Relaxed crystal structures

VNiPt7 (P312), relaxed in r2SCAN:
{"group": "P312", "cell": {"a": 4.78, "c": 6.667}, "sites": [["V", "1a", 0, 0, 0], ["Ni", "1c", "1/3", "2/3", 0], ["Pt", "1e", "2/3", "1/3", 0], ["Pt", "6l", 0.3254, -0.0066, 0.3213]]}

VNiPt6 (Pm), relaxed in r2SCAN:
{"group": "Pm", "cell": {"a": 4.726, "b": 2.761, "c": 9.104, "beta": 100.43}, "sites": [["V", "1a", 0, 0, 0], ["Pt", "1b", 0.5173, 0.5, 0.0212], ["Ni", "1a", 0.7296, 0, 0.2556], ["Pt", "1b", 0.2038, 0.5, 0.2386], ["Pt", "1a", 0.4749, 0, 0.4963], ["Pt", "1b", 0.971, 0.5, 0.4935], ["Pt", "1a", 0.2377, 0, 0.7636], ["Pt", "1b", 0.7428, 0.5, 0.7637]]}

VNiPt7Cu (Pm), relaxed in r2SCAN:
{"group": "Pm", "cell": {"a": 4.752, "b": 2.752, "c": 11.15, "beta": 98.1}, "sites": [["V", "1a", 0, 0, 0], ["Pt", "1b", 0.5017, 0.5, 0.0016], ["Pt", "1a", 0.3991, 0, 0.2075], ["Pt", "1b", 0.9042, 0.5, 0.2038], ["Cu", "1a", 0.7973, 0, 0.3965], ["Ni", "1b", 0.3006, 0.5, 0.3941], ["Pt", "1a", 0.1971, 0, 0.5803], ["Pt", "1b", 0.6968, 0.5, 0.5852], ["Pt", "1a", 0.6074, 0, 0.799], ["Pt", "1b", 0.1015, 0.5, 0.8024]]}

VNi2Pd4Pt3 (P2/m), relaxed in r2SCAN:
{"group": "P2/m", "cell": {"a": 4.688, "b": 2.724, "c": 11.105, "beta": 97.12}, "sites": [["V", "1a", 0, 0, 0], ["Pt", "1e", 0.5, 0.5, 0], ["Ni", "2m", 0.4029, 0, 0.1963], ["Pt", "2n", 0.9129, 0.5, 0.1906], ["Pd", "2m", 0.8003, 0, 0.3984], ["Pd", "2n", 0.304, 0.5, 0.3907]]}

VNi2Pt7 (Pm), relaxed in r2SCAN:
{"group": "Pm", "cell": {"a": 4.689, "b": 2.754, "c": 11.217, "beta": 97.25}, "sites": [["V", "1a", 0, 0, 0], ["Pt", "1b", 0.4973, 0.5, 0.0158], ["Ni", "1a", 0.4258, 0, 0.2042], ["Pt", "1b", 0.9295, 0.5, 0.1966], ["Ni", "1a", 0.8328, 0, 0.395], ["Pt", "1b", 0.3354, 0.5, 0.3872], ["Pt", "1a", 0.2172, 0, 0.5915], ["Pt", "1b", 0.7206, 0.5, 0.5927], ["Pt", "1a", 0.618, 0, 0.8081], ["Pt", "1b", 0.1142, 0.5, 0.8093]]}

VNiPd6 (Pm), relaxed in r2SCAN:
{"group": "Pm", "cell": {"a": 4.675, "b": 2.788, "c": 9.032, "beta": 102.54}, "sites": [["V", "1a", 0, 0, 0], ["Pd", "1b", 0.5222, 0.5, 0.0273], ["Ni", "1a", 0.7199, 0, 0.2676], ["Pd", "1b", 0.1948, 0.5, 0.2439], ["Pd", "1a", 0.4665, 0, 0.5031], ["Pd", "1b", 0.964, 0.5, 0.502], ["Pd", "1a", 0.2349, 0, 0.7693], ["Pd", "1b", 0.737, 0.5, 0.7664]]}

VNi2Pd4Pt3 (P4/mmm), relaxed in r2SCAN:
{"group": "P4/mmm", "cell": {"a": 3.865, "c": 18.835}, "sites": [["Pt", "2f", 0, 0.5, 0], ["Ni", "2g", 0, 0, 0.0922], ["Ni", "2h", 0.5, 0.5, 0.0949], ["Pt", "4i", 0, 0.5, 0.1877], ["V", "2g", 0, 0, 0.292], ["Pd", "2h", 0.5, 0.5, 0.2905], ["Pd", "4i", 0, 0.5, 0.392], ["Pd", "1b", 0, 0, 0.5], ["Pd", "1d", 0.5, 0.5, 0.5]]}

VNi2Pd4Pt3 (Pm), relaxed in r2SCAN:
{"group": "Pm", "cell": {"a": 6.12, "b": 3.823, "c": 6.023, "beta": 89.58}, "sites": [["V", "1a", 0, 0, 0], ["Ni", "1a", 0.1895, 0, 0.3843], ["Pd", "1a", 0.7955, 0, 0.5998], ["Pd", "1a", 0.5899, 0, 0.2034], ["Pd", "1a", 0.3882, 0, 0.7754], ["Ni", "1b", 0.488, 0.5, 0.4875], ["Pd", "1b", 0.6925, 0.5, 0.8974], ["Pt", "1b", 0.287, 0.5, 0.0984], ["Pt", "1b", 0.0955, 0.5, 0.6923], ["Pt", "1b", 0.8985, 0.5, 0.2925]]}

VPd6Pt3 (Pm), relaxed in r2SCAN:
{"group": "Pm", "cell": {"a": 6.152, "b": 3.913, "c": 6.151, "beta": 90.1}, "sites": [["V", "1a", 0, 0, 0], ["Pd", "1a", 0.1935, 0, 0.3891], ["Pd", "1a", 0.7953, 0, 0.6068], ["Pd", "1a", 0.6041, 0, 0.195], ["Pd", "1a", 0.3854, 0, 0.7968], ["Pd", "1b", 0.4951, 0.5, 0.4948], ["Pd", "1b", 0.6956, 0.5, 0.9024], ["Pt", "1b", 0.2855, 0.5, 0.0902], ["Pt", "1b", 0.0866, 0.5, 0.7046], ["Pt", "1b", 0.8995, 0.5, 0.2912]]}
